Relaxed point defects in GaAl7N8 (Cm)

Each is one defect in a periodic cell, named by the atoms that it adds and removes. Nearby atoms may have rearranged, and its site needn't be the most stable one. Unless it was free, the lattice is the bulk crystal's, which may come from another functional.

Hg in place of one Al atom (Al27Ga4HgN32, charge -1), loosely relaxed in r2SCAN:
64
Lattice="-5.009 -6.2308 -5.3956 5.009 -6.2308 5.3956 -5.0095 -6.2308 5.397" pbc="T T T"
Al -4.966 -7.812 -2.717
Al -7.511 -9.372 -1.82
N -4.367 -9.363 -1.827
Al -2.493 -9.34 -1.801
N -4.404 -6.23 -1.804
Al -2.476 -6.23 -1.814
Al -2.493 -3.121 -1.8
Al -4.991 -12.461 0.006
N -1.959 -12.461 0.001
N -6.964 -9.337 -0.008
Ga -5.012 -9.34 -0.005
N -1.889 -9.314 -0.031
Al -4.959 -6.23 0.031
N -2.01 -6.231 0.025
Ga -0.059 -6.23 0.03
N -1.889 -3.146 -0.03
Al -7.512 -10.903 0.88
N -4.395 -10.932 0.922
Al -2.494 -10.868 0.876
N 0.633 -10.87 0.883
N -4.374 -7.782 0.937
Al -2.497 -7.799 0.919
N 0.616 -7.815 0.93
Al -2.497 -4.662 0.919
N 0.616 -4.645 0.93
N 0.633 -1.59 0.883
N -1.782 -14.272 2.546
N -1.782 -10.651 2.547
N -6.958 -14.042 2.667
Al -5.064 -14.041 2.683
N -6.958 -10.88 2.666
Al -5.064 -10.882 2.684
Al 0.043 -10.88 2.679
Al -5.005 -7.789 2.704
N -1.888 -7.756 2.709
Al 0.005 -7.788 2.71
N -1.888 -4.704 2.709
Al 0.004 -4.673 2.71
N -4.41 -15.57 3.588
N -4.771 -12.461 3.56
Hg -2.548 -12.461 3.602
N -4.41 -9.352 3.588
Al -2.501 -9.319 3.575
N 0.642 -9.328 3.569
N -4.384 -6.23 3.555
Al -2.488 -6.23 3.597
N 0.606 -6.23 3.6
Al 2.508 -6.231 3.593
Al -4.999 -15.566 5.389
Al -5 -9.356 5.389
N -1.955 -9.354 5.387
Ga -0.003 -9.351 5.39
N -1.889 -6.231 5.393
Ga 5.001 -6.231 5.391
N -1.784 -12.461 5.698
Al -2.492 -14.023 6.345
Al -2.492 -10.898 6.345
N 0.635 -10.91 6.333
Al -2.503 -7.789 6.276
N 0.615 -7.761 6.317
Al 2.516 -7.823 6.271
N -1.889 -14.033 8.139
N -1.889 -10.89 8.139
Al 0.004 -10.902 8.1

Hg in place of one Al atom (Al27Ga4HgN32, charge +1, atomic moments summing to 1.5 μB), loosely relaxed in r2SCAN:
64
Lattice="-5.009 -6.2308 -5.3956 5.009 -6.2308 5.3956 -5.0095 -6.2308 5.397" pbc="T T T"
Al -4.939 -7.81 -2.725
Al -7.536 -9.401 -1.789
N -4.377 -9.352 -1.834
Al -2.49 -9.336 -1.796
N -4.451 -6.231 -1.798
Al -2.525 -6.23 -1.811
Al -2.49 -3.125 -1.796
N -6.965 -9.336 -0.002
Ga -5.014 -9.333 -0.009
N -1.888 -9.318 -0.021
N -1.989 -6.23 0.001
N -1.888 -3.143 -0.021
Al -4.949 -6.231 0.052
Ga -0.049 -6.23 0.064
Al -2.518 -10.876 0.822
Al -7.508 -10.912 0.88
N -4.401 -10.932 0.908
N 0.629 -10.872 0.89
N -4.374 -7.777 0.935
Al -2.495 -7.799 0.911
N 0.618 -7.818 0.925
Al -2.495 -4.662 0.911
N 0.618 -4.643 0.925
N 0.629 -1.589 0.89
N -1.817 -14.246 2.538
N -1.817 -10.677 2.539
Al -5.061 -14.075 2.654
N -6.946 -14.018 2.681
N -6.947 -10.905 2.682
Al 0.07 -10.881 2.67
Al -5.061 -10.848 2.654
Al -5.005 -7.785 2.706
N -1.881 -7.771 2.698
Al 0.015 -7.785 2.708
N -1.881 -4.689 2.698
Al 0.015 -4.676 2.708
N -4.694 -12.461 3.547
N -4.413 -15.567 3.59
N -4.413 -9.356 3.589
Al -2.527 -9.29 3.607
N 0.632 -9.34 3.561
N -4.38 -6.23 3.553
Al -2.492 -6.23 3.599
N 0.606 -6.23 3.594
Al 2.507 -6.23 3.59
Hg -2.455 -12.462 3.683
Al -4.998 -15.569 5.391
Al -4.998 -9.354 5.391
N -1.956 -9.356 5.393
Ga -0.005 -9.359 5.387
N -1.894 -6.23 5.388
Al 0.006 -6.23 5.385
N 3.054 -6.23 5.393
N -1.807 -12.461 5.709
Al 2.491 -7.816 6.217
N 0.635 -10.915 6.331
Al -2.499 -7.78 6.275
N 0.608 -7.759 6.304
Al -2.499 -14.048 6.373
Al -2.5 -10.875 6.373
N -1.888 -14.038 8.147
N -1.888 -10.885 8.146
Al 0.004 -10.907 8.102
Ga -0.004 -12.461 10.779

Hg in place of one Al atom (Al27Ga4HgN32, charge +3), loosely relaxed in r2SCAN:
64
Lattice="-5.009 -6.2308 -5.3956 5.009 -6.2308 5.3956 -5.0095 -6.2308 5.397" pbc="T T T"
Al -5.017 -7.899 -2.646
Al -2.245 -3.178 -1.851
Al -7.527 -9.371 -1.79
N -4.377 -9.427 -1.825
Al -2.49 -9.375 -1.807
Al -2.406 -6.29 -1.775
N -4.238 -6.541 -1.634
Ga -0.139 -0.285 -0.145
N -6.964 -12.454 0.023
N -1.984 -12.459 0.004
N -1.883 -9.352 0.01
N -6.967 -9.315 0.007
Ga -5.007 -9.335 -0.019
N -1.959 -6.227 0.039
Ga -0.048 -6.107 -0.041
N -1.95 -3.115 -0.006
Al -0.031 -3.136 0.034
Al -4.99 -6.296 0.061
Al -2.602 -10.878 0.843
N 0.613 -7.62 0.809
N -4.476 -10.959 0.856
Al -2.507 -7.793 0.913
Al -2.508 -4.681 0.916
N 0.61 -4.6 0.942
Al -7.249 -10.885 0.99
N -4.382 -7.8 0.963
N 0.591 -1.588 0.957
N 1.024 -10.036 1.442
Al -0.034 -7.686 2.533
N 1.026 -9.369 2.585
N -6.885 -14.075 2.687
Al -5.019 -14.039 2.725
N -1.913 -14.043 2.711
Al -4.875 -10.933 2.698
N -2.347 -10.871 2.678
Al -5.016 -7.801 2.681
N -1.887 -7.804 2.714
N -1.911 -4.681 2.71
Al -0.016 -4.703 2.71
N -6.753 -10.991 2.756
Hg -0.334 -11.284 2.891
N -4.419 -15.606 3.626
N -4.433 -12.511 3.56
Al -2.595 -12.522 3.623
N -4.494 -9.31 3.641
Al -2.604 -9.29 3.605
N 0.574 -6.292 3.587
N -4.383 -6.245 3.579
Al -2.479 -6.227 3.607
Al 2.46 -6.242 3.565
Al -5.031 -15.37 5.372
N -1.881 -12.439 5.375
N -1.977 -9.34 5.383
Al -0.038 -6.264 5.368
Ga -0.142 -9.376 5.731
Al -2.505 -13.96 6.27
N 0.604 -10.962 6.345
Al -2.526 -10.929 6.302
Al -2.526 -7.765 6.33
N 0.6 -7.773 6.308
Al 2.482 -7.814 6.324
N -1.896 -14.003 8.079
N -1.906 -10.934 8.093
Al -0.025 -10.926 8.154

Hg in place of one Al atom (Al27Ga4HgN32, atomic moments summing to 0.7 μB), loosely relaxed in r2SCAN:
64
Lattice="-5.009 -6.2308 -5.3956 5.009 -6.2308 5.3956 -5.0095 -6.2308 5.397" pbc="T T T"
Al -4.977 -7.818 -2.719
Al -7.515 -9.394 -1.809
N -4.368 -9.353 -1.832
Al -2.487 -9.334 -1.796
N -4.447 -6.229 -1.801
Al -2.526 -6.229 -1.81
Al -2.487 -3.124 -1.796
N -1.955 -12.46 0.003
N -6.963 -9.341 -0.002
Ga -5.011 -9.334 -0.008
N -1.887 -9.312 -0.027
Al -4.966 -6.229 0.046
N -1.99 -6.229 0.005
N -1.887 -3.146 -0.027
Ga -0.046 -6.229 0.064
Al -7.505 -10.91 0.886
N -4.393 -10.929 0.912
Al -2.498 -10.867 0.856
N 0.633 -10.871 0.898
N -4.373 -7.773 0.935
Al -2.491 -7.798 0.92
N 0.617 -7.818 0.928
Al -2.49 -4.661 0.92
N 0.617 -4.64 0.929
N 0.633 -1.588 0.898
N -1.819 -14.27 2.551
N -1.82 -10.651 2.552
Al -5.046 -14.074 2.663
N -6.937 -14.016 2.683
N -6.936 -10.902 2.683
Al 0.033 -10.871 2.677
Al -5.046 -10.845 2.663
Al -5.003 -7.781 2.707
N -1.884 -7.752 2.707
Al 0.008 -7.785 2.712
N -1.885 -4.706 2.707
Al 0.007 -4.673 2.712
N -4.408 -15.575 3.594
N -4.712 -12.459 3.555
Hg -2.454 -12.461 3.616
N -4.408 -9.344 3.594
Al -2.506 -9.295 3.586
N 0.64 -9.335 3.564
N -4.383 -6.229 3.561
Al -2.488 -6.229 3.599
N 0.61 -6.229 3.597
Al 2.511 -6.229 3.593
Al -4.999 -15.571 5.393
Ga -0.002 -9.355 5.388
Al -4.999 -9.35 5.393
N -1.954 -9.347 5.393
N -1.888 -6.229 5.395
Al 0.017 -6.229 5.392
Ga 5.004 -6.229 5.393
N -1.812 -12.46 5.707
N 0.636 -10.915 6.331
Al -2.497 -7.779 6.281
N 0.616 -7.76 6.309
Al 2.511 -7.823 6.251
Al -2.495 -14.039 6.358
Al -2.494 -10.88 6.358
N -1.887 -14.037 8.142
N -1.887 -10.883 8.142
Al 0.005 -10.907 8.103

Hg in place of one Al atom (Al27Ga4HgN32, charge +2, atomic moments summing to 2.2 μB), loosely relaxed in r2SCAN:
64
Lattice="-5.009 -6.2308 -5.3956 5.009 -6.2308 5.3956 -5.0095 -6.2308 5.397" pbc="T T T"
Al -4.915 -7.819 -2.719
Al -7.542 -9.425 -1.779
N -4.37 -9.362 -1.831
Al -2.486 -9.347 -1.795
N -4.452 -6.23 -1.806
Al -2.523 -6.23 -1.815
Al -2.486 -3.113 -1.796
N -1.953 -12.461 0.009
N -6.962 -9.344 -0.003
Ga -5.01 -9.343 -0.008
N -1.888 -9.32 -0.015
Al -4.907 -6.231 0.034
N -2.002 -6.23 -0.001
N -1.888 -3.14 -0.015
Ga -0.07 -6.23 0.076
Al -2.521 -10.876 0.823
Al -7.508 -10.917 0.883
N -4.398 -10.934 0.921
N 0.626 -10.87 0.892
N -4.385 -7.778 0.932
Al -2.501 -7.798 0.909
N 0.614 -7.814 0.92
Al -2.501 -4.663 0.909
N 0.614 -4.646 0.92
N 0.626 -1.591 0.892
N -1.8 -14.264 2.563
N -1.8 -10.659 2.563
Al -5.07 -14.082 2.658
N -6.95 -14.024 2.687
N -6.95 -10.899 2.687
Al 0.094 -10.872 2.676
Al -5.07 -10.841 2.658
Al -4.996 -7.778 2.709
N -1.88 -7.769 2.691
Al 0.017 -7.779 2.71
N -1.88 -4.691 2.691
Al 0.017 -4.682 2.71
N -4.417 -15.57 3.591
N -4.698 -12.461 3.559
Hg -2.51 -12.461 3.597
N -4.417 -9.352 3.591
Al -2.533 -9.267 3.616
N 0.639 -9.329 3.565
N -4.374 -6.23 3.559
Al -2.489 -6.23 3.602
N 0.608 -6.23 3.6
Al 2.503 -6.23 3.598
Al -4.999 -15.571 5.391
Al -4.999 -9.352 5.391
N -1.954 -9.348 5.393
Ga -0.001 -9.348 5.387
Ga -5.008 -6.231 5.387
N -1.892 -6.23 5.392
Al 0.009 -6.23 5.392
N -1.798 -12.461 5.675
Al 2.488 -7.816 6.219
N 0.624 -10.914 6.328
Al -2.499 -7.774 6.279
N 0.612 -7.758 6.317
Al -2.515 -14.077 6.364
Al -2.515 -10.845 6.364
N -1.882 -14.018 8.128
N -1.882 -10.904 8.128
Al 0.013 -10.914 8.105
